Relaxed structures from a DFT study of the etch step *Hf + *OH + HCl(g) → *Hf-Cl + H2O(g) (HCl turning OH into H2O; once the site has reacted with 1 HCl) on bare monoclinic HfO2(-111)

They can include metastable forms and reference structures, such as a clean host or a free molecule. Learned potentials proposed many of the starting structures, and made any amorphous part.

A slab (ClHHf36O72), relaxed in r2SCAN+rVV10 with the first 36 atoms held:
110
Lattice="11.8704 0 0 -4.9449 11.0328 0 0 0 22.5" pbc="T T F"
O 7.925 3.174 6
O 2.319 6.852 6
O -3.286 10.529 6
O 10.59 0.415 6.448
O 4.985 4.093 6.448
O -0.62 7.771 6.448
O 4.385 0.5 6.553
O -1.22 4.177 6.553
O 5.045 7.855 6.553
O 8.164 0.628 6.949
Hf 9.442 2.306 6.904
O 2.559 4.306 6.949
Hf 3.837 5.984 6.904
O -3.046 7.983 6.949
Hf -1.768 9.662 6.904
O 1.771 1.988 7.136
O 8.036 5.665 7.136
O 2.431 9.343 7.136
Hf 3.791 2.556 7.16
Hf -1.815 6.234 7.16
Hf 4.451 9.911 7.16
Hf 6.25 0.095 7.445
Hf 0.579 0.316 7.425
Hf 0.645 3.773 7.445
Hf 6.844 3.994 7.425
Hf 6.91 7.45 7.445
Hf 1.239 7.671 7.425
O 5.826 2.099 7.943
O 0.221 5.776 7.943
O 6.486 9.454 7.943
O -0.571 2.208 8.154
O 5.695 5.886 8.154
O 0.089 9.564 8.154
O 8.513 3.061 8.492
O 2.908 6.738 8.492
O -2.697 10.416 8.492
O 3.731 2.902 9.134
O -1.874 6.561 9.123
O 4.396 10.24 9.134
O 6.639 0.177 9.5
O 1.03 3.837 9.5
O 7.291 7.542 9.492
O 0.236 0.268 9.73
O 6.49 3.939 9.73
O 0.887 7.623 9.731
Hf 5.477 2.029 10.031
Hf -0.1 5.699 10.043
Hf 6.139 9.372 10.035
O 4.216 0.431 10.191
O -1.376 4.101 10.247
O 4.869 7.787 10.216
Hf -0.294 2.233 10.279
Hf 5.986 5.923 10.271
Hf 0.38 9.593 10.276
O 9.63 1.666 10.543
Hf 8.533 3.533 10.485
Hf 2.92 7.191 10.524
Hf -2.664 10.882 10.475
O 4.057 5.348 10.581
O -1.57 9.04 10.564
Hf 8.372 0.072 10.745
Hf -2.839 7.435 10.729
Hf 2.763 3.791 10.762
O 8.036 5.511 11.032
O 1.775 1.836 11.065
O 2.429 9.18 11.059
O 7.219 1.918 11.282
O 1.628 5.593 11.26
O -3.987 9.281 11.279
O 4.506 2.882 11.644
O -1.103 6.608 11.596
O 5.2 10.266 11.649
O -0.292 2.551 12.327
O 6.048 6.448 12.264
O 0.407 10.082 12.284
O 8.852 3.552 12.6
O -2.392 10.943 12.605
O 3.192 7.222 12.671
O -3.163 7.36 12.828
O 3.097 11.028 12.834
O 2.4 3.669 12.861
Hf 1.499 1.71 13.239
Hf 7.609 1.984 13.334
Hf 7.668 5.477 13.344
Hf 2.079 9.107 13.34
Hf -3.594 9.361 13.334
O -0.006 5.071 13.515
Hf 2.006 5.66 13.495
Hf 4.489 3.227 13.608
O 6.517 3.783 13.588
Hf -1.138 6.876 13.569
O 0.836 7.456 13.58
Hf 5.142 10.58 13.622
O 0.255 0.14 13.729
Hf -1.272 3.499 13.785
O 6.372 8.844 13.822
O 5.719 1.467 13.877
Hf 5.083 7.144 13.856
Hf -0.504 10.804 13.892
O 4.059 5.228 14.054
O 9.483 1.612 14.237
O -1.734 8.977 14.208
O 3.266 1.668 14.32
O -2.342 5.337 14.323
O 3.949 9.043 14.306
O 6.62 6.297 14.766
O 1.004 9.931 14.775
O 0.378 2.669 14.853
H 0.867 3.305 15.405
Cl 1.732 5.426 15.948

A slab (ClHHf36O72), relaxed in r2SCAN+rVV10 with the first 36 atoms held:
110
Lattice="11.8704 0 0 -4.9449 11.0328 0 0 0 22.5" pbc="T T F"
O 7.925 3.174 6
O 2.319 6.852 6
O -3.286 10.529 6
O 10.59 0.415 6.448
O 4.985 4.093 6.448
O -0.62 7.771 6.448
O 4.385 0.5 6.553
O -1.22 4.177 6.553
O 5.045 7.855 6.553
O 8.164 0.628 6.949
Hf 9.442 2.306 6.904
O 2.559 4.306 6.949
Hf 3.837 5.984 6.904
O -3.046 7.983 6.949
Hf -1.768 9.662 6.904
O 1.771 1.988 7.136
O 8.036 5.665 7.136
O 2.431 9.343 7.136
Hf 3.791 2.556 7.16
Hf -1.815 6.234 7.16
Hf 4.451 9.911 7.16
Hf 6.25 0.095 7.445
Hf 0.579 0.316 7.425
Hf 0.645 3.773 7.445
Hf 6.844 3.994 7.425
Hf 6.91 7.45 7.445
Hf 1.239 7.671 7.425
O 5.826 2.099 7.943
O 0.221 5.776 7.943
O 6.486 9.454 7.943
O -0.571 2.208 8.154
O 5.695 5.886 8.154
O 0.089 9.564 8.154
O 8.513 3.061 8.492
O 2.908 6.738 8.492
O -2.697 10.416 8.492
O 3.731 2.905 9.132
O -1.865 6.58 9.122
O 4.402 10.259 9.13
O 6.642 0.185 9.496
O 1.035 3.846 9.501
O 7.296 7.544 9.494
O 0.237 0.275 9.728
O 6.486 3.944 9.732
O 0.884 7.623 9.739
Hf 5.482 2.029 10.024
Hf -0.1 5.7 10.039
Hf 6.143 9.378 10.03
O 4.212 0.428 10.164
O -1.385 4.1 10.189
O 4.868 7.793 10.187
Hf -0.297 2.244 10.275
Hf 5.976 5.936 10.287
Hf 0.386 9.599 10.284
Hf 8.532 3.547 10.485
Hf 2.921 7.209 10.517
Hf -2.659 10.882 10.474
O 9.643 1.676 10.573
O 4.05 5.352 10.583
O -1.553 9.025 10.609
Hf 8.372 0.081 10.742
Hf -2.841 7.426 10.728
Hf 2.764 3.795 10.76
O 8.015 5.52 11.035
O 2.438 9.198 11.044
O 1.77 1.834 11.062
O 7.223 1.929 11.278
O 1.624 5.597 11.273
O -3.982 9.289 11.272
O 4.496 2.862 11.634
O -1.153 6.489 11.617
O 5.2 10.263 11.637
O -0.246 2.697 12.32
O 6.027 6.482 12.285
O 0.455 10.184 12.266
O 8.878 3.57 12.587
O 3.248 7.254 12.634
O -2.368 10.956 12.604
O 8.061 0.023 12.836
O -3.164 7.379 12.825
O 2.393 3.687 12.86
Hf 1.522 1.731 13.22
Hf 7.63 2.007 13.326
Hf 7.65 5.508 13.343
O 0.797 7.517 13.263
Hf 2.095 9.12 13.343
Hf -3.592 9.37 13.321
Hf 2.044 5.725 13.447
Hf 4.508 3.223 13.588
O 6.529 3.794 13.554
Hf -1.127 6.924 13.566
Hf 5.16 10.605 13.601
O 0.259 0.169 13.654
Hf -1.264 3.537 13.802
O 5.75 1.48 13.916
O 0.092 5.157 13.863
Hf 5.047 7.163 13.915
O 6.391 8.863 13.853
Hf -0.484 10.827 13.877
O 4.076 5.181 13.996
O 9.514 1.669 14.233
O -1.719 8.977 14.193
O 3.27 1.681 14.323
O -2.343 5.349 14.289
O 3.981 9.098 14.275
O 6.609 6.301 14.784
O 0.987 9.899 14.769
O 0.37 2.613 14.863
H 0.845 3.115 15.531
Cl 2.418 6.771 15.706

A slab (ClHHf36O72), relaxed in r2SCAN+rVV10 with the first 36 atoms held:
110
Lattice="11.8704 0 0 -4.9449 11.0328 0 0 0 25" pbc="T T F"
O 7.925 3.174 6
O 2.319 6.852 6
O -3.286 10.529 6
O 10.59 0.415 6.448
O 4.985 4.093 6.448
O -0.62 7.771 6.448
O 4.385 0.5 6.553
O -1.22 4.177 6.553
O 5.045 7.855 6.553
O 8.164 0.628 6.949
Hf 9.442 2.306 6.904
O 2.559 4.306 6.949
Hf 3.837 5.984 6.904
O -3.046 7.983 6.949
Hf -1.768 9.662 6.904
O 1.771 1.988 7.136
O 8.036 5.665 7.136
O 2.431 9.343 7.136
Hf 3.791 2.556 7.16
Hf -1.815 6.234 7.16
Hf 4.451 9.911 7.16
Hf 6.25 0.095 7.445
Hf 0.579 0.316 7.425
Hf 0.645 3.773 7.445
Hf 6.844 3.994 7.425
Hf 6.91 7.45 7.445
Hf 1.239 7.671 7.425
O 5.826 2.099 7.943
O 0.221 5.776 7.943
O 6.486 9.454 7.943
O -0.571 2.208 8.154
O 5.695 5.886 8.154
O 0.089 9.564 8.154
O 8.513 3.061 8.492
O 2.908 6.738 8.492
O -2.697 10.416 8.492
O 3.731 2.902 9.134
O -1.874 6.562 9.123
O 4.396 10.24 9.134
O 6.639 0.177 9.5
O 1.03 3.838 9.5
O 7.292 7.542 9.492
O 0.235 0.268 9.73
O 6.49 3.939 9.731
O 0.887 7.623 9.731
Hf 5.477 2.03 10.031
Hf -0.1 5.699 10.043
Hf 6.139 9.372 10.035
O 4.216 0.431 10.191
O -1.377 4.1 10.247
O 4.869 7.787 10.217
Hf -0.294 2.233 10.279
Hf 5.986 5.923 10.271
Hf 0.379 9.593 10.276
O 9.63 1.666 10.543
Hf 8.533 3.534 10.485
Hf 2.92 7.191 10.524
Hf -2.664 10.882 10.475
O 4.057 5.348 10.581
O -1.57 9.039 10.564
Hf 8.371 0.072 10.745
Hf -2.84 7.435 10.729
Hf 2.763 3.791 10.762
O 8.036 5.511 11.032
O 1.775 1.836 11.065
O 2.429 9.18 11.058
O 7.219 1.918 11.282
O 1.628 5.593 11.26
O -3.987 9.281 11.279
O 4.506 2.882 11.644
O -1.103 6.607 11.596
O 5.199 10.265 11.649
O -0.291 2.551 12.327
O 6.048 6.448 12.264
O 0.407 10.082 12.284
O 8.853 3.551 12.599
O -2.392 10.943 12.605
O 3.192 7.222 12.671
O -3.162 7.36 12.828
O 3.097 11.028 12.835
O 2.4 3.669 12.861
Hf 1.499 1.71 13.239
Hf 7.609 1.984 13.334
Hf 7.667 5.477 13.344
Hf 2.078 9.108 13.341
Hf -3.594 9.361 13.334
O -0.006 5.071 13.515
Hf 2.006 5.66 13.495
Hf 4.49 3.226 13.608
O 6.517 3.782 13.588
Hf -1.138 6.876 13.569
O 0.836 7.456 13.581
Hf 5.142 10.58 13.622
O 0.255 0.14 13.729
Hf -1.273 3.499 13.785
O 6.372 8.844 13.821
O 5.72 1.467 13.877
Hf 5.082 7.144 13.855
Hf -0.505 10.805 13.892
O 4.059 5.228 14.054
O 9.483 1.612 14.236
O -1.734 8.978 14.208
O 3.266 1.667 14.32
O -2.343 5.336 14.323
O 3.949 9.043 14.306
O 6.618 6.296 14.766
O 1.004 9.93 14.776
O 0.379 2.669 14.852
H 0.868 3.305 15.405
Cl 1.734 5.424 15.948

A slab (Cl2H2Hf36O72), relaxed in r2SCAN+rVV10 with the first 36 atoms held:
112
Lattice="11.8704 0 0 -4.9449 11.0328 0 0 0 25" pbc="T T F"
O 7.925 3.174 6
O 2.319 6.852 6
O -3.286 10.529 6
O 10.59 0.415 6.448
O 4.985 4.093 6.448
O -0.62 7.771 6.448
O 4.385 0.5 6.553
O -1.22 4.177 6.553
O 5.045 7.855 6.553
O 8.164 0.628 6.949
Hf 9.442 2.306 6.904
O 2.559 4.306 6.949
Hf 3.837 5.984 6.904
O -3.046 7.983 6.949
Hf -1.768 9.662 6.904
O 1.771 1.988 7.136
O 8.036 5.665 7.136
O 2.431 9.343 7.136
Hf 3.791 2.556 7.16
Hf -1.815 6.234 7.16
Hf 4.451 9.911 7.16
Hf 6.25 0.095 7.445
Hf 0.579 0.316 7.425
Hf 0.645 3.773 7.445
Hf 6.844 3.994 7.425
Hf 6.91 7.45 7.445
Hf 1.239 7.671 7.425
O 5.826 2.099 7.943
O 0.221 5.776 7.943
O 6.486 9.454 7.943
O -0.571 2.208 8.154
O 5.695 5.886 8.154
O 0.089 9.564 8.154
O 8.513 3.061 8.492
O 2.908 6.738 8.492
O -2.697 10.416 8.492
O 3.734 2.903 9.132
O -1.873 6.558 9.121
O 4.396 10.246 9.132
O 6.64 0.177 9.5
O 1.031 3.847 9.502
O 7.291 7.539 9.491
O 0.231 0.273 9.732
O 6.491 3.939 9.732
O 0.889 7.621 9.732
Hf 5.481 2.029 10.031
Hf -0.1 5.699 10.04
Hf 6.138 9.377 10.032
O 4.218 0.431 10.185
O -1.379 4.101 10.241
O 4.867 7.788 10.205
Hf -0.298 2.244 10.302
Hf 5.983 5.923 10.267
Hf 0.38 9.594 10.274
Hf 8.537 3.53 10.495
Hf 2.921 7.195 10.522
Hf -2.665 10.882 10.467
O 9.633 1.665 10.556
O 4.053 5.351 10.577
O -1.568 9.036 10.559
Hf 8.371 0.073 10.745
Hf -2.84 7.439 10.72
Hf 2.766 3.794 10.754
O 1.775 1.839 11.046
O 8.032 5.508 11.035
O 2.43 9.18 11.058
O 7.222 1.919 11.284
O 1.621 5.594 11.278
O -3.986 9.287 11.264
O 4.507 2.879 11.641
O -1.101 6.6 11.594
O 5.191 10.255 11.646
O 6.031 6.453 12.257
O 0.412 10.087 12.28
O -0.285 2.593 12.357
O 8.87 3.545 12.622
O -2.375 10.936 12.59
O 3.195 7.217 12.667
O 2.414 3.674 12.848
O -3.174 7.376 12.802
O 3.099 11.03 12.834
Hf 1.513 1.702 13.201
Hf 7.619 1.985 13.339
Hf 7.66 5.477 13.319
Hf 2.081 9.109 13.339
Hf -3.598 9.36 13.321
Hf 2.002 5.658 13.48
Hf 4.491 3.227 13.606
O 6.512 3.783 13.571
O 0.005 5.087 13.613
Hf -1.147 6.899 13.558
O 0.843 7.458 13.572
Hf 5.143 10.581 13.618
O 0.254 0.124 13.664
O 6.373 8.842 13.835
O 5.723 1.471 13.882
Hf -1.271 3.514 13.884
Hf 5.082 7.147 13.858
Hf -0.5 10.809 13.886
O 4.027 5.229 14.096
O -1.735 8.977 14.202
O 9.483 1.598 14.256
O 3.272 1.664 14.312
O -2.366 5.383 14.254
O 3.947 9.041 14.306
O 0.451 2.579 14.787
O 6.613 6.289 14.755
O 1.004 9.929 14.773
H 0.832 2.839 15.629
Cl 1.749 5.53 16.039
H 0.07 4.835 16.426
Cl -1.121 4.178 16.695

A slab (Cl2H2Hf36O72), relaxed in r2SCAN+rVV10 with the first 36 atoms held:
112
Lattice="11.8704 0 0 -4.9449 11.0328 0 0 0 25" pbc="T T F"
O 7.925 3.174 6
O 2.319 6.852 6
O -3.286 10.529 6
O 10.59 0.415 6.448
O 4.985 4.093 6.448
O -0.62 7.771 6.448
O 4.385 0.5 6.553
O -1.22 4.177 6.553
O 5.045 7.855 6.553
O 8.164 0.628 6.949
Hf 9.442 2.306 6.904
O 2.559 4.306 6.949
Hf 3.837 5.984 6.904
O -3.046 7.983 6.949
Hf -1.768 9.662 6.904
O 1.771 1.988 7.136
O 8.036 5.665 7.136
O 2.431 9.343 7.136
Hf 3.791 2.556 7.16
Hf -1.815 6.234 7.16
Hf 4.451 9.911 7.16
Hf 6.25 0.095 7.445
Hf 0.579 0.316 7.425
Hf 0.645 3.773 7.445
Hf 6.844 3.994 7.425
Hf 6.91 7.45 7.445
Hf 1.239 7.671 7.425
O 5.826 2.099 7.943
O 0.221 5.776 7.943
O 6.486 9.454 7.943
O -0.571 2.208 8.154
O 5.695 5.886 8.154
O 0.089 9.564 8.154
O 8.513 3.061 8.492
O 2.908 6.738 8.492
O -2.697 10.416 8.492
O 3.731 2.902 9.134
O -1.875 6.557 9.122
O 4.396 10.241 9.132
O 6.638 0.178 9.5
O 1.03 3.84 9.502
O 7.292 7.539 9.491
O 0.234 0.272 9.73
O 6.492 3.939 9.731
O 0.887 7.621 9.73
Hf 5.478 2.03 10.03
Hf -0.099 5.699 10.041
Hf 6.14 9.373 10.031
O 4.217 0.431 10.191
O 4.869 7.786 10.212
Hf -0.296 2.238 10.295
O -1.376 4.1 10.251
Hf 5.985 5.922 10.269
Hf 0.379 9.593 10.275
O 9.629 1.666 10.547
Hf 8.537 3.531 10.49
Hf 2.92 7.19 10.523
Hf -2.666 10.885 10.472
O 4.056 5.348 10.58
O -1.571 9.039 10.559
Hf 8.37 0.07 10.741
Hf -2.839 7.439 10.723
Hf 2.763 3.792 10.762
O 8.036 5.507 11.035
O 1.774 1.839 11.062
O 2.428 9.177 11.053
O 7.222 1.921 11.283
O 1.626 5.593 11.266
O -3.988 9.287 11.271
O 4.508 2.882 11.642
O -1.1 6.609 11.592
O 5.197 10.262 11.641
O -0.295 2.556 12.349
O 6.045 6.451 12.259
O 0.405 10.075 12.283
O 8.866 3.549 12.621
O -2.389 10.941 12.6
O 3.193 7.221 12.671
O -3.167 7.373 12.811
O 3.088 11.018 12.824
O 2.404 3.67 12.86
Hf 1.499 1.709 13.232
Hf 7.617 1.975 13.333
Hf 7.665 5.479 13.33
Hf 2.079 9.106 13.34
Hf -3.595 9.363 13.328
O -0.008 5.071 13.548
Hf 2.008 5.657 13.498
Hf 4.495 3.224 13.605
O 6.523 3.778 13.584
Hf -1.139 6.894 13.559
O 0.842 7.453 13.586
Hf 5.141 10.575 13.611
O 0.257 0.135 13.73
Hf -1.276 3.515 13.838
O 6.374 8.839 13.82
O 5.727 1.464 13.876
Hf 5.083 7.144 13.853
Hf -0.503 10.807 13.888
O 4.061 5.226 14.051
O 9.492 1.564 14.226
O -1.735 8.979 14.208
O 3.275 1.663 14.314
O -2.355 5.385 14.296
O 3.948 9.042 14.309
O 6.619 6.295 14.762
O 1.004 9.931 14.776
O 0.427 2.646 14.853
H 0.912 3.301 15.387
Cl 1.756 5.409 15.96
Cl 9.949 3.645 16.625
H 10.46 2.493 16.883

A slab (Cl2H2Hf36O72), relaxed in r2SCAN+rVV10 with the first 36 atoms held:
112
Lattice="11.8704 0 0 -4.9449 11.0328 0 0 0 25" pbc="T T F"
O 7.925 3.174 6
O 2.319 6.852 6
O -3.286 10.529 6
O 10.59 0.415 6.448
O 4.985 4.093 6.448
O -0.62 7.771 6.448
O 4.385 0.5 6.553
O -1.22 4.177 6.553
O 5.045 7.855 6.553
O 8.164 0.628 6.949
Hf 9.442 2.306 6.904
O 2.559 4.306 6.949
Hf 3.837 5.984 6.904
O -3.046 7.983 6.949
Hf -1.768 9.662 6.904
O 1.771 1.988 7.136
O 8.036 5.665 7.136
O 2.431 9.343 7.136
Hf 3.791 2.556 7.16
Hf -1.815 6.234 7.16
Hf 4.451 9.911 7.16
Hf 6.25 0.095 7.445
Hf 0.579 0.316 7.425
Hf 0.645 3.773 7.445
Hf 6.844 3.994 7.425
Hf 6.91 7.45 7.445
Hf 1.239 7.671 7.425
O 5.826 2.099 7.943
O 0.221 5.776 7.943
O 6.486 9.454 7.943
O -0.571 2.208 8.154
O 5.695 5.886 8.154
O 0.089 9.564 8.154
O 8.513 3.061 8.492
O 2.908 6.738 8.492
O -2.697 10.416 8.492
O 3.733 2.899 9.134
O -1.869 6.561 9.123
O 4.393 10.256 9.142
O 6.649 0.174 9.506
O 1.029 3.841 9.502
O 7.286 7.547 9.492
O 0.234 0.274 9.73
O 6.483 3.935 9.731
O 0.895 7.623 9.738
Hf 5.482 2.019 10.033
Hf -0.1 5.701 10.044
Hf 6.117 9.393 10.065
O 4.223 0.426 10.19
O -1.384 4.109 10.244
O 4.86 7.786 10.21
Hf -0.303 2.236 10.28
Hf 5.985 5.934 10.262
Hf 0.395 9.6 10.279
Hf 8.518 3.542 10.464
Hf 2.919 7.193 10.53
O -1.558 9.03 10.547
Hf -2.656 10.86 10.454
O 9.63 1.687 10.567
O 4.051 5.349 10.575
Hf -2.841 7.437 10.72
Hf 8.408 0.056 10.801
Hf 2.772 3.798 10.751
O 1.791 1.825 11.035
O 8.023 5.525 11.004
O 2.434 9.183 11.08
O 7.217 1.909 11.292
O 1.617 5.583 11.281
O -3.971 9.282 11.263
O -1.095 6.605 11.611
O 4.499 2.875 11.651
O 5.19 10.262 11.68
O -0.251 2.606 12.336
O 6.027 6.45 12.256
O 0.409 10.061 12.297
O 8.804 3.611 12.56
O -2.345 10.934 12.574
O 3.164 7.207 12.665
O -3.176 7.364 12.813
O 2.391 3.65 12.855
O 3.111 11.031 12.916
Hf 1.551 1.665 13.129
Hf 7.568 2.001 13.333
Hf 7.63 5.504 13.332
Hf -3.611 9.363 13.315
Hf 2.083 9.094 13.359
Hf 1.984 5.632 13.499
O 0.271 0.165 13.552
Hf 4.467 3.227 13.621
O 6.487 3.795 13.582
O -0.017 5.048 13.583
Hf -1.147 6.884 13.582
Hf -1.388 3.53 13.701
O 0.844 7.423 13.675
O 6.37 8.84 13.785
Hf 5.144 10.576 13.813
O 5.693 1.47 13.898
Hf 5.059 7.156 13.853
Hf -0.504 10.788 13.903
O 4.033 5.236 14.058
O 9.442 1.764 14.204
O -1.741 8.969 14.195
O 3.233 1.653 14.317
O -2.375 5.359 14.307
O 3.932 8.981 14.325
O 6.595 6.306 14.762
O 0.996 9.915 14.788
O 0.255 2.549 15.026
H -0.073 1.777 15.579
H 0.766 3.231 15.561
Cl 1.738 4.979 15.95
Cl 5.871 11.007 16.2

A slab (Cl2Hf36O71), relaxed in r2SCAN+rVV10 with the first 36 atoms held:
109
Lattice="11.8704 0 0 -4.9449 11.0328 0 0 0 25" pbc="T T F"
O 7.92 3.17 6
O 2.32 6.85 6
O -3.29 10.53 6
O 10.59 0.42 6.45
O 4.99 4.09 6.45
O -0.62 7.77 6.45
O 4.38 0.5 6.55
O -1.22 4.18 6.55
O 5.04 7.85 6.55
Hf 9.44 2.31 6.9
Hf 3.84 5.98 6.9
Hf -1.77 9.66 6.9
O 8.16 0.63 6.95
O 2.56 4.31 6.95
O -3.05 7.98 6.95
O 1.77 1.99 7.14
O 8.04 5.67 7.14
O 2.43 9.34 7.14
Hf 3.79 2.56 7.16
Hf -1.81 6.23 7.16
Hf 4.45 9.91 7.16
Hf 6.25 0.09 7.45
Hf 0.58 0.32 7.42
Hf 0.65 3.77 7.45
Hf 6.84 3.99 7.42
Hf 6.91 7.45 7.45
Hf 1.24 7.67 7.42
O 5.83 2.1 7.94
O 0.22 5.78 7.94
O 6.49 9.45 7.94
O -0.57 2.21 8.15
O 5.69 5.89 8.15
O 0.09 9.56 8.15
O 8.51 3.06 8.49
O 2.91 6.74 8.49
O -2.7 10.42 8.49
O 3.737 2.904 9.12
O -1.867 6.561 9.13
O 4.396 10.265 9.131
O 6.642 0.177 9.5
O 1.029 3.855 9.502
O 7.298 7.542 9.496
O 0.228 0.28 9.733
O 6.481 3.942 9.73
O 0.893 7.625 9.73
Hf 5.502 2.021 10.038
Hf -0.117 5.705 10.028
Hf 6.14 9.389 10.023
O 4.217 0.424 10.163
O -1.384 4.106 10.239
O 4.872 7.791 10.168
Hf -0.303 2.259 10.315
Hf 5.989 5.925 10.278
Hf 0.379 9.598 10.272
Hf 8.514 3.53 10.499
Hf 2.94 7.23 10.497
Hf -2.663 10.877 10.46
O 9.65 1.679 10.582
O 4.055 5.351 10.605
O -1.568 9.029 10.564
Hf 2.78 3.774 10.72
Hf -2.844 7.432 10.736
Hf 8.363 0.1 10.769
O 1.76 1.83 11.05
O 8.033 5.515 11.029
O 2.43 9.201 11.05
O 7.232 1.927 11.279
O 1.622 5.604 11.268
O -3.984 9.29 11.268
O 4.446 2.813 11.613
O -1.07 6.594 11.623
O 5.177 10.24 11.634
O 6.046 6.51 12.258
O 0.409 10.09 12.279
O -0.217 2.706 12.395
O 8.868 3.584 12.617
O 3.223 7.25 12.611
O -2.357 10.949 12.58
O 2.424 3.67 12.82
O -3.172 7.375 12.813
O 8.013 0.022 12.857
Hf 1.536 1.696 13.188
O 6.405 3.847 13.235
Hf 1.998 5.675 13.321
Hf 2.101 9.147 13.342
Hf -3.581 9.36 13.319
Hf 7.636 2.037 13.441
Hf 7.651 5.471 13.353
O 0.286 0.138 13.633
Hf 4.479 3.254 13.567
Hf -1.113 6.936 13.583
Hf 5.167 10.579 13.593
O 0.903 7.463 13.652
O 0.086 5.111 13.805
O 5.714 1.527 13.88
Hf -1.354 3.535 13.873
Hf 5.075 7.174 13.854
O 6.408 8.835 13.872
Hf -0.484 10.845 13.881
O 9.688 1.517 13.997
O 3.873 5.278 14.187
O -2.306 5.442 14.245
O -1.712 8.987 14.196
O 3.279 1.667 14.284
O 3.952 9.035 14.307
O 6.551 6.241 14.766
O 1.018 9.969 14.772
Cl 0.46 2.619 15.436
Cl 8.162 3.241 15.626

A slab (Cl2Hf36O71), relaxed in r2SCAN+rVV10 with the first 36 atoms held:
109
Lattice="11.8704 0 0 -4.9449 11.0328 0 0 0 25" pbc="T T F"
O 7.925 3.174 6
O 2.319 6.852 6
O -3.286 10.529 6
O 10.59 0.415 6.448
O 4.985 4.093 6.448
O -0.62 7.771 6.448
O 4.385 0.5 6.553
O -1.22 4.177 6.553
O 5.045 7.855 6.553
O 8.164 0.628 6.949
Hf 9.442 2.306 6.904
O 2.559 4.306 6.949
Hf 3.837 5.984 6.904
O -3.046 7.983 6.949
Hf -1.768 9.662 6.904
O 1.771 1.988 7.136
O 8.036 5.665 7.136
O 2.431 9.343 7.136
Hf 3.791 2.556 7.16
Hf -1.815 6.234 7.16
Hf 4.451 9.911 7.16
Hf 6.25 0.095 7.445
Hf 0.579 0.316 7.425
Hf 0.645 3.773 7.445
Hf 6.844 3.994 7.425
Hf 6.91 7.45 7.445
Hf 1.239 7.671 7.425
O 5.826 2.099 7.943
O 0.221 5.776 7.943
O 6.486 9.454 7.943
O -0.571 2.208 8.154
O 5.695 5.886 8.154
O 0.089 9.564 8.154
O 8.513 3.061 8.492
O 2.908 6.738 8.492
O -2.697 10.416 8.492
O 3.734 2.9 9.131
O -1.866 6.569 9.123
O 4.394 10.277 9.142
O 6.658 0.183 9.507
O 1.028 3.841 9.504
O 7.287 7.555 9.495
O 0.235 0.284 9.721
O 6.473 3.937 9.73
O 0.894 7.627 9.752
Hf 5.493 2.013 10.029
Hf -0.104 5.702 10.044
Hf 6.113 9.406 10.066
O 4.221 0.42 10.158
O -1.381 4.099 10.232
O 4.855 7.794 10.19
Hf -0.309 2.245 10.288
Hf 5.972 5.951 10.277
Hf 0.407 9.611 10.286
Hf -2.648 10.847 10.436
Hf 8.5 3.556 10.454
Hf 2.919 7.206 10.525
O 9.638 1.71 10.59
O 4.041 5.349 10.566
O -1.537 9.012 10.585
Hf 2.774 3.804 10.743
Hf -2.851 7.429 10.72
Hf 8.425 0.071 10.826
O 1.791 1.814 11.009
O 7.993 5.542 10.995
O 2.449 9.203 11.088
O 7.224 1.926 11.305
O 1.605 5.574 11.282
O -3.969 9.3 11.263
O 4.481 2.842 11.639
O -1.165 6.476 11.636
O 5.218 10.289 11.666
O 5.985 6.471 12.282
O 0.466 10.185 12.276
O -0.211 2.638 12.424
O 8.813 3.655 12.523
O 3.203 7.198 12.616
O -2.32 10.93 12.551
O -3.187 7.394 12.809
O 2.369 3.646 12.854
O 8.126 0.066 12.958
Hf 1.615 1.646 13.068
Hf 7.579 5.556 13.341
O 0.774 7.482 13.292
Hf 2.09 9.086 13.345
Hf -3.609 9.378 13.318
Hf 7.598 2.037 13.366
O 6.496 3.809 13.547
Hf 1.999 5.683 13.463
Hf 4.489 3.209 13.595
Hf -1.157 6.946 13.582
O 0.33 0.215 13.686
Hf -1.452 3.624 13.682
O 6.387 8.843 13.789
O 0.073 5.084 13.945
Hf 4.973 7.14 13.924
Hf 5.19 10.556 13.866
Hf -0.468 10.809 13.898
O 5.735 1.48 13.955
O 4.042 5.149 13.98
O -1.726 8.97 14.18
O 3.956 8.997 14.21
O 3.242 1.651 14.31
O 9.444 1.991 14.332
O -2.402 5.411 14.278
O 6.558 6.311 14.792
O 0.983 9.87 14.776
Cl 2.494 6.804 15.665
Cl 5.474 10.809 16.243
